Relaxed structures from a DFT study of the reaction Hf-O + HBr → Hf-Br + H-O of one molecule with one Hf-O bond in amorphous HfO2

They can include metastable forms, forms that only their symmetry keeps from distorting, and reference structures, such as a clean host or a free molecule. Many lattices were held, and may come from another functional. Learned potentials proposed many of the starting structures, and made any amorphous part.

A cell of the film after the reaction (1 Br, 1 H, 36 Hf and 72 O atoms), relaxed in r2SCAN+rVV10:
110
Lattice="10.9357 -0.0286 -0.0295 -0.025 11.1974 -0.152 -0.031 -0.1551 10.9693" pbc="T T T"
Hf 2.183 6 -0.047
O 3.499 9.11 0.042
O 4.343 6.291 0.116
Hf 10.362 8.043 0.158
O 10.331 0.853 0.312
O 7.813 0.755 0.469
Hf 8.123 5.551 0.498
Hf 5.132 8.118 1.024
O 9.258 3.985 1.083
O 1.272 7.324 1.147
O 2.215 0.148 1.18
O 2.83 4.471 1.17
O 4.276 2.425 1.269
Hf 4.861 4.431 1.307
O 5.624 10.306 1.284
Hf 6.027 1.198 1.389
O 6.645 6.726 1.383
Hf 2.009 9.234 1.509
Hf 2.292 2.24 1.576
O 9.514 6.823 1.598
Hf 9.163 10.876 1.605
O 0.55 3.38 1.787
O 6.467 3.13 2.022
O 10.714 9.257 1.99
O 3.483 7.922 2.24
O 8.22 9.333 2.632
O 7.735 0.693 2.9
Hf 10.207 4.412 2.944
O 8.101 5.188 2.895
O 5.708 8.396 3.041
O 5.018 5.246 3.127
O 5.24 0.734 3.278
Hf 6.493 10.247 3.345
Hf 9.72 8 3.413
O 10.177 0.252 3.467
O 1.973 1.603 3.474
Hf 6.696 6.61 3.496
O 2.368 9.81 3.473
Hf 7.212 3.556 3.783
O 9.127 2.99 3.89
O 10.692 6.224 3.893
Hf 3.86 8.362 4.181
Hf 0.954 10.983 4.31
O 0.751 4.059 4.456
O 8.128 7.434 4.573
O 10.799 9.151 4.73
O 4.12 3.119 4.796
O 2.759 6.578 4.754
Hf 8.875 1.098 4.893
O 5.055 10.059 5.022
Hf 4.975 1.341 5.095
O 6.57 4.994 5.072
O 5.318 7.099 5.083
O 7.393 10.823 5.102
O 6.875 2.134 5.154
Hf 4.275 5.204 5.194
Hf 1.977 2.646 5.259
O 0.235 1.543 5.351
Hf 0.988 5.805 5.52
O 3.048 0.778 5.639
O 2.976 8.925 5.911
O 2.586 4.479 6.254
O 9.543 10.935 6.271
O 10.843 7.166 6.49
H 2.698 8.2 6.506
O 1.136 10.721 6.479
O 9.168 2.321 6.618
Hf 6.78 6.349 6.678
Hf 6.434 10.121 6.743
Hf 10.626 9.217 6.824
O 7.101 8.31 7.022
Hf 3.141 10.65 7.042
O 4.9 5.579 7.059
O 5.241 0.856 7.165
O 8.496 5.374 7.21
Hf 10.789 1.184 7.323
O 1.629 2.258 7.392
O 0.404 4.907 7.416
O 4.777 9.7 7.931
Hf 8.41 3.432 8.115
O 6.41 3.803 8.096
O 9.488 8.26 8.23
Hf 2.085 4.034 8.309
Hf 10.08 6.233 8.286
Br 1.902 8.42 8.352
O 7.46 10.366 8.499
O 10.644 10.839 8.61
Hf 5.542 2.07 8.744
O 6.534 6.571 8.732
O 7.523 1.786 9.02
O 9.982 2.074 9.039
O 4.001 3.354 8.966
O 3.007 5.714 9.005
O 2.917 -0.017 9.145
Hf 5.049 5.265 9.133
Hf 7.629 8.348 9.177
O 9.271 4.473 9.629
Hf 8.79 0.307 9.755
O 0.331 6.64 9.886
Hf 4.578 10.155 9.909
O 1.073 4.294 10.047
O 8.673 6.876 10.159
O 5.933 8.657 10.218
Hf 1.178 0.001 10.332
O 5.316 0.826 10.342
O 1.507 1.977 10.644
O 6.246 4.433 10.729
O 8.894 9.498 10.687
Hf 10.614 3.025 10.791
O 0.784 9.362 10.768

A cell of the film after the reaction (1 Br, 1 H, 36 Hf and 72 O atoms), relaxed in r2SCAN+rVV10:
110
Lattice="10.5653 0.1429 -0.1577 0.1421 10.8623 -0.1032 -0.16 -0.1012 11.0849" pbc="T T T"
Hf 7.6 8.915 0.032
O 4.58 1.362 0.115
Hf 10.608 6.433 0.178
Hf 1.544 9.422 0.309
O 8.562 10.713 0.346
O 7.036 2.304 0.572
Hf 5.546 5.823 0.622
O 0.369 0.344 0.674
O 10.518 4.295 1.002
O 6.264 7.687 1.075
Hf 8.477 3.629 1.192
Hf 2.096 3.83 1.287
O 0.251 8.306 1.322
Hf 4.28 10.732 1.347
O 3.937 4.669 1.457
O 6.233 10.211 1.534
Hf 5.235 2.866 1.606
Br 3.1 7.506 1.613
O 6.606 4.472 1.905
O 2.299 10.36 2.027
O 9.22 1.955 2.1
O 9.796 6.342 2.054
O 8.23 8.948 2.15
Hf 7.82 0.365 2.293
O 3.562 1.78 2.284
H 1.842 6.308 2.375
Hf 0.477 0.903 2.618
O 1.793 5.393 2.761
O 6.408 1.786 2.954
O 1.269 2.892 2.954
O 5.425 6.411 2.964
Hf 9.889 8.096 3.031
Hf 6.321 8.501 3.087
O 4.501 9.449 3.146
O 8.638 4.235 3.185
O 9.823 10.658 3.261
Hf 10.555 4.738 3.393
O 4.548 3.681 3.548
Hf 3.759 5.554 3.803
O 7.812 7.066 3.789
Hf 6.92 5.175 3.899
O 1.259 8.664 4.097
O 7.263 10.489 4.091
O 1.687 0.76 4.227
Hf 2.849 9.906 4.223
Hf 3.039 2.393 4.327
O 0.146 6.259 4.616
O 4.194 0.679 4.745
Hf 6.236 1.512 4.949
O 2.465 4.327 4.995
O 10.453 3.65 5.126
O 9.559 8.496 5.056
O 3.149 7.177 5.208
O 6.009 8.091 5.222
O 6.808 3.522 5.268
O 5.2 5.511 5.3
Hf 9.104 10.531 5.265
O 8.268 5.412 5.597
O 8.206 1.584 5.666
Hf 1.171 7.451 5.802
O 4.621 2.678 5.889
Hf 7.889 7.45 5.89
Hf 8.741 3.531 6.19
O 10.475 0.418 6.321
O 2.857 10.143 6.3
O 2.258 2.075 6.431
Hf 4.71 7.254 6.617
Hf 1.393 3.889 6.698
O 8.028 9.456 6.661
O 5.91 0.517 6.78
Hf 3.948 0.933 6.87
Hf 5.52 4.212 6.902
O 1.367 5.919 7.244
O 6.491 6.379 7.309
O 0.7 8.715 7.318
O 10.18 3.744 7.607
O 4.051 5.329 7.631
O 8.992 7.042 7.643
O 5.335 8.927 7.727
Hf 1.33 10.726 7.735
O 7.351 4.015 8.023
Hf 6.895 10.235 8.112
O 3.279 7.696 8.194
O 5.045 2.566 8.36
O 3.006 0.678 8.673
O 2.165 3.76 8.689
Hf 10.113 8.289 8.717
O 7.519 1.129 8.989
O 0.212 1.386 8.981
Hf 2.551 5.918 9.015
Hf 7.792 6.009 8.995
O 8.636 9.627 9.155
O 0.56 9.877 9.543
Hf 4.653 8.356 9.586
Hf 3.505 2.321 9.749
Hf 6.724 2.849 9.702
Hf 0.19 3.346 9.72
O 9.69 5.248 9.671
O 6.499 7.354 9.74
Hf 9.355 0.585 10.02
O 1.068 7.382 10.022
O 6.06 9.83 9.98
O 4.126 6.413 10.244
O 9.01 2.672 10.382
O 8.914 7.431 10.404
O 4.945 3.656 10.641
O 7.202 4.821 10.653
O 1.567 5.043 10.802
O 3.406 9.535 10.824
O 1.82 2.43 10.905

A cell of the film after the reaction (1 Br, 1 H, 36 Hf and 72 O atoms), relaxed in r2SCAN+rVV10:
110
Lattice="10.5653 0.1429 -0.1577 0.1421 10.8623 -0.1032 -0.16 -0.1012 11.0849" pbc="T T T"
O 4.559 1.443 0.135
Hf 5.665 5.724 0.207
Hf 10.603 6.449 0.219
Hf 7.561 8.843 0.157
Hf 1.52 9.42 0.35
O 8.498 10.681 0.365
O 6.996 2.351 0.598
O 0.318 0.33 0.695
O 10.454 4.324 0.98
Hf 8.443 3.678 1.214
O 3.97 4.607 1.188
O 6.2 7.586 1.212
Hf 2.105 3.932 1.299
O 0.151 8.346 1.315
Hf 4.253 10.757 1.373
Hf 5.211 2.923 1.622
O 6.206 10.238 1.576
Br 2.962 7.483 1.694
O 6.534 4.635 1.866
O 2.272 10.4 2.036
O 9.199 1.98 2.074
O 9.717 6.358 2.063
O 8.201 8.975 2.218
Hf 7.807 0.423 2.293
H 5.359 6.874 2.261
O 3.629 1.75 2.351
Hf 0.46 0.93 2.626
O 1.781 5.313 2.743
O 1.245 2.849 2.924
O 6.405 1.87 2.996
Hf 9.892 8.095 3.044
O 8.582 4.26 3.193
O 5.268 6.584 3.208
O 4.457 9.494 3.168
Hf 6.326 8.686 3.252
O 9.768 10.725 3.295
Hf 10.564 4.769 3.354
O 4.398 3.824 3.477
O 7.708 7.089 3.83
Hf 6.848 5.195 3.915
Hf 3.498 5.652 3.855
O 1.202 8.72 4.144
O 7.21 10.505 4.104
O 1.659 0.778 4.251
Hf 3.006 2.422 4.323
Hf 2.814 9.937 4.272
O 0.115 6.291 4.597
O 4.161 0.702 4.781
Hf 6.202 1.522 4.976
O 10.419 3.675 5.103
O 2.41 4.355 5.059
O 9.511 8.508 5.064
O 6.768 3.539 5.265
O 5.139 5.54 5.338
O 3.074 7.226 5.273
O 5.97 8.191 5.307
Hf 9.104 10.555 5.292
O 8.223 5.429 5.598
O 8.166 1.588 5.682
O 4.594 2.716 5.848
Hf 1.087 7.486 5.832
Hf 7.846 7.46 5.912
Hf 8.713 3.544 6.156
O 10.466 0.442 6.333
O 2.842 10.17 6.345
O 2.228 2.1 6.437
Hf 1.319 3.88 6.719
Hf 4.666 7.262 6.656
O 8.014 9.475 6.682
O 5.874 0.479 6.794
Hf 3.929 0.991 6.9
Hf 5.472 4.231 6.904
O 1.295 5.929 7.244
O 6.496 6.419 7.326
O 0.639 8.748 7.34
O 10.113 3.714 7.612
O 8.992 7.058 7.638
O 4.042 5.362 7.695
O 5.317 8.88 7.808
Hf 1.311 10.744 7.767
O 7.321 4.012 8.004
Hf 6.867 10.192 8.133
O 3.208 7.723 8.199
O 4.996 2.511 8.305
O 2.966 0.717 8.702
O 2.119 3.774 8.685
Hf 10.09 8.298 8.75
O 7.49 1.068 9.001
O 0.18 1.378 8.997
Hf 2.455 5.931 9.011
Hf 7.832 5.974 8.953
O 8.625 9.613 9.174
O 9.724 5.285 9.631
Hf 4.553 8.335 9.636
O 0.555 9.877 9.571
Hf 6.772 2.802 9.668
Hf 3.466 2.361 9.758
Hf 0.163 3.341 9.758
O 6.343 7.069 9.876
Hf 9.343 0.557 10.049
O 6.077 9.679 10.035
O 1.034 7.401 10.057
O 3.949 6.462 10.284
O 8.973 2.646 10.374
O 5.045 3.717 10.432
O 8.837 7.398 10.42
O 7.328 4.743 10.609
O 1.509 5.045 10.772
O 3.375 9.566 10.833
O 1.782 2.448 10.919

A cell of the film with the gas or its products, at a minimum along the reaction's path (1 Br, 1 H, 36 Hf and 72 O atoms), relaxed in r2SCAN+rVV10:
110
Lattice="10.9357 -0.0286 -0.0295 -0.025 11.1974 -0.152 -0.031 -0.1551 10.9693" pbc="T T T"
O 3.442 9.04 0.049
Hf 10.388 8.154 0.1
O 4.336 6.436 0.186
O 10.3 0.862 0.323
O 7.706 0.713 0.482
Hf 8.166 5.663 0.557
O 9.408 4.172 1.111
O 1.226 7.405 1.102
Hf 5.087 8.161 1.113
O 2.204 0.106 1.198
Hf 4.98 4.427 1.307
O 5.488 10.348 1.346
Hf 5.937 1.203 1.443
O 4.178 2.493 1.478
O 6.658 6.83 1.471
O 9.502 6.985 1.556
Hf 1.988 9.239 1.572
Hf 9.082 10.907 1.621
Hf 2.225 2.04 1.764
O 0.414 3.037 1.895
O 6.519 3.127 1.933
O 10.708 9.361 1.973
Br 2.428 4.971 2.276
O 3.441 8.006 2.37
O 8.148 9.371 2.637
O 7.622 0.71 2.889
O 8.139 5.264 2.92
Hf 10.215 4.359 3.037
O 5.267 5.109 3.211
O 5.631 8.444 3.17
O 5.152 0.739 3.363
Hf 9.674 8.01 3.369
Hf 6.411 10.269 3.361
O 10.035 0.31 3.497
O 1.959 1.456 3.642
Hf 6.684 6.701 3.583
O 2.251 9.816 3.584
Hf 7.103 3.691 3.762
O 9.025 3.022 3.902
O 10.673 6.248 3.928
Hf 0.777 10.975 4.324
Hf 3.696 8.386 4.419
O 0.67 4.038 4.592
O 8.151 7.513 4.605
O 10.656 9.163 4.728
O 4.094 3.126 4.846
O 2.768 6.524 4.767
Hf 8.74 1.188 4.914
O 6.842 2.246 5.115
O 7.207 10.921 5.105
Hf 4.981 1.362 5.2
O 6.643 5.065 5.181
O 5.286 7.111 5.154
Hf 4.286 5.195 5.252
O 4.841 10.097 5.268
O 0.177 1.54 5.389
Hf 1.96 2.635 5.378
Hf 0.988 5.861 5.558
O 3.101 0.905 5.913
O 2.729 8.728 6.148
O 9.401 10.965 6.249
O 2.55 4.508 6.268
O 1.057 10.693 6.506
O 9.092 2.35 6.677
O 0.087 7.322 6.661
Hf 6.734 6.376 6.782
Hf 10.482 9.29 6.785
Hf 6.434 10.164 6.821
Hf 3.146 10.432 6.913
O 4.892 5.553 7.106
O 7.106 8.333 7.084
O 5.522 0.906 7.196
Hf 10.711 1.209 7.338
O 8.486 5.457 7.295
O 1.458 2.36 7.445
O 0.37 4.96 7.426
O 4.797 9.723 8
Hf 8.43 3.509 8.2
O 6.444 3.886 8.245
O 9.456 8.328 8.247
Hf 2.068 4.122 8.283
Hf 10.096 6.318 8.307
O 3.97 3.285 8.426
O 7.464 10.4 8.554
O 10.589 10.843 8.6
Hf 5.557 2.101 8.748
O 6.426 6.631 8.828
O 2.986 5.876 8.878
O 2.723 10.853 8.93
O 7.539 1.869 9.131
O 10.009 2.106 9.101
Hf 4.985 5.244 9.185
Hf 7.58 8.379 9.233
O 9.353 4.531 9.664
O 0.494 6.883 9.734
Hf 8.757 0.361 9.801
Hf 4.485 10.161 9.95
O 1.1 4.413 10.142
O 8.727 6.91 10.125
Hf 1.123 0.034 10.296
O 5.931 8.757 10.314
O 5.143 0.901 10.375
H 3.233 3.219 10.535
O 1.613 2.008 10.702
O 3.628 4.102 10.668
O 0.854 9.394 10.687
O 8.891 9.529 10.715
Hf 10.682 3.065 10.836
O 6.34 4.565 10.808
Hf 2.18 6.054 10.767

A cell of the film after the reaction (1 Br, 1 H, 36 Hf and 72 O atoms), relaxed in r2SCAN+rVV10:
110
Lattice="10.9357 -0.0286 -0.0295 -0.025 11.1974 -0.152 -0.031 -0.1551 10.9693" pbc="T T T"
O 3.339 8.806 -0.026
Hf 10.362 8.176 0.104
O 4.372 6.286 0.197
O 10.276 0.791 0.377
O 7.65 0.675 0.534
Hf 8.182 5.766 0.655
O 9.555 4.343 1.049
O 2.291 0.073 1.135
O 1.151 7.419 1.13
Hf 5.06 8.147 1.132
Hf 5.051 4.373 1.273
O 5.367 10.292 1.377
Hf 5.863 1.138 1.473
O 6.68 6.95 1.513
O 4.158 2.468 1.57
O 9.463 7.122 1.606
Hf 1.943 9.254 1.594
Hf 9.04 10.891 1.667
Hf 2.217 2.008 1.758
O 0.417 3.037 1.865
O 6.539 3.074 1.902
O 10.701 9.406 2.016
Br 2.505 4.94 2.091
O 3.397 8 2.356
O 8.113 9.368 2.751
O 7.563 0.682 2.93
O 8.13 5.269 2.875
Hf 10.233 4.345 3.024
O 5.297 5.1 3.176
O 5.575 8.448 3.195
O 5.115 0.725 3.425
Hf 9.639 8.033 3.433
O 9.99 0.333 3.524
Hf 6.354 10.269 3.453
O 1.908 1.448 3.632
Hf 6.664 6.714 3.585
O 2.224 9.82 3.596
Hf 7.094 3.691 3.736
O 9.015 3.029 3.887
O 10.657 6.246 3.898
Hf 0.743 10.996 4.338
Hf 3.667 8.386 4.412
O 0.714 4.06 4.537
O 2.78 6.515 4.702
O 8.126 7.443 4.694
O 10.632 9.193 4.747
O 4.076 3.134 4.823
Hf 8.707 1.203 4.933
O 6.825 2.285 5.122
O 5.273 7.112 5.144
O 6.652 5.073 5.152
O 7.157 10.97 5.168
Hf 4.968 1.395 5.265
Hf 4.31 5.193 5.255
O 4.825 10.083 5.293
O 0.142 1.562 5.4
Hf 1.947 2.643 5.385
Hf 0.997 5.897 5.522
O 3.06 0.902 5.897
O 2.699 8.715 6.149
O 2.556 4.557 6.214
O 9.375 10.983 6.247
O 1.028 10.705 6.519
O 0.038 7.348 6.614
O 9.048 2.367 6.719
Hf 6.798 6.442 6.711
Hf 10.445 9.309 6.807
Hf 6.395 10.218 6.889
Hf 3.115 10.428 6.907
O 4.973 5.57 7.095
O 7.111 8.396 7.085
O 5.474 0.914 7.26
O 8.469 5.43 7.296
Hf 10.669 1.221 7.355
O 1.348 2.43 7.43
O 0.446 5.036 7.393
O 4.748 9.709 8.028
O 3.839 3.088 8.052
Hf 2.146 4.153 8.22
Hf 8.396 3.49 8.254
Hf 10.099 6.304 8.283
O 9.445 8.324 8.27
O 6.393 3.882 8.354
O 7.467 10.414 8.596
O 10.541 10.84 8.604
O 6.506 6.682 8.789
Hf 5.421 2.143 8.851
O 3.124 5.839 8.906
O 2.647 10.803 8.918
O 7.47 1.871 9.178
O 9.976 2.083 9.171
Hf 5.123 5.326 9.185
Hf 7.588 8.416 9.265
O 9.565 4.535 9.52
O 0.517 6.946 9.691
Hf 8.714 0.397 9.862
Hf 4.365 10.092 9.966
O 8.748 6.895 10.137
O 1.335 4.465 10.178
Hf 1.058 0.041 10.293
O 5.876 8.735 10.317
O 5.076 0.793 10.413
H 3.512 3.078 10.377
O 4.381 3.527 10.352
O 1.608 1.998 10.688
Hf 2.201 6.275 10.72
O 0.823 9.412 10.713
Hf 10.789 3.179 10.777
O 8.842 9.508 10.76
O 6.498 4.703 10.878

A cell of the film with the gas or its products, at a minimum along the reaction's path (1 Br, 1 H, 36 Hf and 72 O atoms), relaxed in r2SCAN+rVV10:
110
Lattice="10.5653 0.1429 -0.1577 0.1421 10.8623 -0.1032 -0.16 -0.1012 11.0849" pbc="T T T"
O 4.559 1.251 0.052
O 1.903 2.552 0.085
Hf 7.618 8.939 0.092
O 4.288 3.823 0.231
Hf 10.557 6.393 0.227
Hf 1.538 9.294 0.263
O 6.965 2.376 0.419
O 8.495 10.815 0.358
O 0.32 0.201 0.498
Hf 5.477 5.853 0.761
O 10.452 4.316 0.989
O 6.153 7.749 1.003
Hf 8.513 3.542 1.232
Hf 4.434 10.489 1.196
Hf 2.437 4.236 1.295
O 0.499 8.089 1.405
Hf 5.318 2.606 1.608
O 3.678 5.916 1.562
O 6.333 10.234 1.77
O 2.386 10.315 1.83
O 6.561 4.407 1.897
O 9.377 1.921 2.063
O 9.681 6.366 2.077
Hf 0.796 1.123 2.172
O 8.286 8.915 2.166
Hf 8.021 0.296 2.381
O 3.99 1.354 2.453
O 1.733 5.596 2.692
O 1.487 3.004 2.815
O 10.201 10.511 2.808
O 6.709 1.849 3.001
O 4.102 3.798 2.972
O 5.537 6.44 2.976
O 4.389 9.126 2.973
Hf 9.972 8.099 3.073
Hf 6.338 8.408 3.093
O 8.698 4.216 3.151
Hf 0.089 4.697 3.472
Hf 3.648 5.75 3.677
H 10.54 10.541 3.725
O 7.845 7.058 3.804
O 1.884 0.808 3.879
Hf 6.985 5.161 3.857
O 1.283 8.716 4.146
Hf 2.923 9.914 4.104
Hf 3.105 2.412 4.225
O 7.437 10.565 4.255
O 0.058 6.404 4.63
O 4.289 0.539 4.79
O 2.513 4.385 4.929
Hf 6.301 1.511 4.983
O 10.505 3.833 5.11
O 3.206 7.254 5.147
O 9.356 8.746 5.053
O 6.854 3.52 5.165
O 5.187 5.433 5.176
O 5.994 8.08 5.197
O 8.256 5.397 5.595
Br 0.083 0.814 5.693
O 4.705 2.651 5.819
Hf 1.275 7.437 5.811
Hf 7.897 7.369 5.882
Hf 8.693 10.457 5.916
O 8.052 1.625 6.042
Hf 8.787 3.564 6.214
O 2.777 10.155 6.234
O 2.382 2.127 6.305
Hf 4.704 7.248 6.595
Hf 1.454 3.905 6.66
Hf 3.917 0.83 6.815
Hf 5.527 4.251 6.84
O 5.9 0.484 6.92
O 7.684 9.12 6.976
O 1.374 5.886 7.194
O 0.74 8.676 7.233
O 6.439 6.336 7.29
O 3.986 5.302 7.501
O 10.244 3.715 7.617
O 9.039 6.966 7.64
O 9.699 10.564 7.727
O 5.135 8.973 7.752
Hf 1.276 10.685 7.786
O 7.421 4.001 7.908
O 3.226 7.623 8.161
Hf 6.687 10.144 8.372
O 5.017 2.82 8.637
Hf 10.01 8.403 8.627
O 2.971 0.653 8.651
O 2.162 3.719 8.718
O 7.464 1.051 8.987
O 0.373 1.417 9.034
Hf 2.507 5.893 8.985
Hf 7.78 6.024 9.029
O 8.432 9.498 9.408
O 0.742 9.769 9.521
Hf 6.85 2.834 9.561
O 6.57 7.526 9.61
Hf 4.618 8.194 9.594
O 9.561 5.161 9.734
Hf 9.35 0.527 9.834
Hf 0.208 3.36 9.809
Hf 3.343 2.284 9.859
O 0.934 7.325 9.933
O 4.167 6.287 10.169
O 5.822 9.825 10.219
O 9.013 2.599 10.339
O 6.87 4.798 10.466
O 8.872 7.381 10.488
O 1.526 5.062 10.73
O 3.36 9.093 10.922

A cell of the film after the reaction (1 Br, 1 H, 36 Hf and 72 O atoms), relaxed in r2SCAN+rVV10:
110
Lattice="10.5653 0.1429 -0.1577 0.1421 10.8623 -0.1032 -0.16 -0.1012 11.0849" pbc="T T T"
O 4.562 1.252 0.047
O 1.936 2.591 0.03
Hf 7.618 8.935 0.074
O 4.325 3.834 0.223
Hf 10.588 6.385 0.214
Hf 1.531 9.3 0.3
O 6.973 2.358 0.426
O 8.525 10.788 0.358
O 0.353 0.238 0.53
Hf 5.487 5.86 0.762
O 10.471 4.296 0.952
O 6.147 7.765 1.014
Hf 8.5 3.588 1.193
Hf 4.419 10.501 1.209
Hf 2.456 4.228 1.276
O 0.469 8.091 1.437
Hf 5.33 2.601 1.61
O 3.689 5.933 1.555
O 6.331 10.251 1.756
O 6.551 4.399 1.91
O 2.379 10.299 1.875
O 9.339 1.939 2.032
O 9.62 6.31 2.021
O 8.283 8.916 2.16
Hf 0.732 1.098 2.256
Hf 8.025 0.297 2.385
O 3.986 1.362 2.453
O 1.707 5.6 2.622
O 1.481 2.987 2.8
O 4.082 3.813 2.944
O 10.173 10.628 2.928
O 6.693 1.824 3.021
O 5.551 6.44 2.974
O 4.397 9.13 2.977
O 8.697 4.212 3.141
Hf 9.893 7.993 3.051
Hf 6.335 8.422 3.093
Hf 0.106 4.643 3.439
Hf 3.633 5.77 3.66
H 0.219 9.998 3.717
O 7.862 7.074 3.812
O 1.906 0.807 3.916
Hf 6.992 5.154 3.862
O 1.214 8.8 4.126
Hf 2.946 9.914 4.131
Hf 3.113 2.426 4.212
O 7.447 10.51 4.256
O 0.081 6.355 4.566
O 4.299 0.527 4.795
O 2.48 4.416 4.878
Hf 6.308 1.483 5
O 10.499 3.83 5.095
O 3.145 7.302 5.121
O 9.454 8.644 5.102
O 6.868 3.512 5.173
O 5.163 5.431 5.162
O 5.968 8.058 5.19
O 8.26 5.397 5.6
Br 0.144 0.882 5.784
O 4.717 2.667 5.777
Hf 1.189 7.475 5.783
Hf 8.806 10.434 5.848
Hf 7.858 7.369 5.902
O 8.063 1.584 6.03
Hf 8.796 3.546 6.207
O 2.415 2.199 6.285
O 2.78 10.167 6.252
Hf 1.45 3.951 6.644
Hf 4.664 7.238 6.587
Hf 3.887 0.871 6.809
Hf 5.526 4.254 6.836
O 7.677 9.182 6.891
O 5.853 0.535 6.951
O 1.361 5.93 7.173
O 6.42 6.329 7.287
O 0.777 8.667 7.287
O 3.963 5.309 7.469
O 10.251 3.728 7.606
O 9.009 6.995 7.643
O 5.177 8.925 7.749
O 9.702 10.537 7.72
Hf 1.277 10.669 7.823
O 7.429 4.008 7.913
O 3.236 7.635 8.175
Hf 6.693 10.163 8.325
O 5.031 2.861 8.617
O 2.967 0.679 8.651
O 2.162 3.74 8.692
Hf 10.007 8.399 8.658
O 7.479 1.056 8.982
O 0.362 1.411 9.046
Hf 2.504 5.909 8.98
Hf 7.796 6.005 9.027
O 8.401 9.491 9.376
Hf 6.865 2.827 9.562
Hf 4.632 8.191 9.6
O 0.685 9.78 9.573
O 9.601 5.185 9.712
O 6.565 7.454 9.658
Hf 9.351 0.524 9.845
Hf 3.369 2.309 9.847
Hf 0.223 3.354 9.803
O 0.964 7.339 9.954
O 4.172 6.276 10.164
O 5.844 9.814 10.183
O 9.008 2.611 10.319
O 6.97 4.766 10.523
O 8.91 7.403 10.471
O 1.553 5.073 10.72
O 3.353 9.111 10.919

A cell of the film after the reaction (1 Br, 1 H, 36 Hf and 72 O atoms), relaxed in r2SCAN+rVV10:
110
Lattice="10.7145 0.1973 -0.1359 0.1943 10.854 0.1814 -0.1322 0.1813 10.7208" pbc="T T T"
O 10.444 2.588 0.037
Hf 9.703 4.641 0.046
O 5.85 1.968 0.227
O 8.053 3.611 0.16
Hf 9.067 7.962 0.196
O 2.256 8.477 0.421
O 4.017 3.95 0.535
O 5.811 6.125 0.491
Hf 6.338 9.56 0.555
Hf 3.666 1.85 0.686
O 4.367 10.687 0.862
Br 1.253 0.251 1.001
O 10.044 9.568 1.041
O 10.746 7.247 1.186
O 8.547 6.077 1.261
Hf 3.94 7.423 1.404
O 8.803 1.213 1.463
O 7.765 8.501 1.683
O 2.046 2.648 1.797
O 2.18 6.456 1.844
O 10.543 4.43 1.937
Hf 2.676 4.516 1.947
O 6.367 3.944 2.071
Hf 6.955 1.941 2.229
Hf 10.501 2.395 2.225
O 5.422 8.588 2.241
Hf 6.699 5.845 2.32
Hf 1.107 8.699 2.274
O 6.602 10.739 2.315
O 4.698 1.841 2.562
O 4.457 5.871 2.719
O 3.057 8.859 2.782
Hf 4.442 10.401 2.915
Hf 9.989 6.268 2.959
O 8.688 2.798 3.16
Hf 7.104 8.988 3.604
O 2.977 0.605 3.769
O 8.198 5.349 3.814
O 0.515 7.556 3.798
O 3.038 4.049 3.928
O 0.558 10.124 3.881
O 6.243 7.01 3.984
O 8.79 7.706 4.125
O 8.574 10.308 4.2
O 6.469 1.783 4.315
O 0.432 2.257 4.296
O 0.039 4.895 4.487
Hf 4.414 2.375 4.58
O 5.572 10.135 4.622
Hf 9.167 3.799 4.797
Hf 4.296 5.953 4.806
Hf 10.183 9.04 4.949
Hf 1.503 0.402 5.063
O 5.199 4.139 5.221
Hf 7.509 0.514 5.469
O 3.735 7.879 5.488
O 2.669 2.159 5.617
Hf 1.584 3.888 5.554
Hf 7.543 6.604 5.581
O 8.761 2.015 5.845
O 2.472 5.735 5.759
O 7.087 8.711 5.82
O 8.021 4.7 6.343
O 5.762 6.198 6.318
O 10.75 7.346 6.263
O 1.182 9.38 6.278
Hf 4.841 9.261 6.409
O 10.486 4.058 6.511
O 3.432 10.704 6.539
O 9.311 10.026 6.662
O 0.714 1.086 6.841
O 4.927 2.167 6.854
Hf 2.039 7.439 6.871
Hf 5.847 4.267 7.276
O 8.45 7.166 7.386
O 6.845 10.888 7.427
O 2.241 3.558 7.502
Hf 10.072 5.965 7.646
Hf 2.787 1.522 7.672
Hf 9.303 2.738 7.676
O 5.891 8.438 7.926
Hf 7.818 9.029 7.931
O 4.166 5.515 8.03
O 3.56 8.323 8.004
O 7.328 2.779 8.08
Hf 0.251 10.153 8.074
O 1.381 5.967 8.332
O 9.735 1.113 8.688
Hf 5.889 1.447 8.705
O 4.26 0.262 8.798
O 9.641 4.34 8.799
O 1.226 8.459 8.794
O 6.537 5.42 8.937
O 4.952 3.374 8.973
O 1.872 10.987 9.014
Hf 5.191 6.975 9.131
Hf 2.838 4.472 9.197
O 9.434 9.494 9.269
Hf 3.084 9.545 9.535
O 9.897 6.684 9.643
O 2.624 2.415 9.651
O 7.199 8.352 9.889
O 3.294 6.541 10.18
O 7.368 11.073 10.172
Hf 1.251 6.902 10.349
Hf 9.14 0.498 10.521
H 0.498 2.6 10.511
O 4.707 8.616 10.456
Hf 6.014 4.224 10.584
O 1.288 4.863 10.69
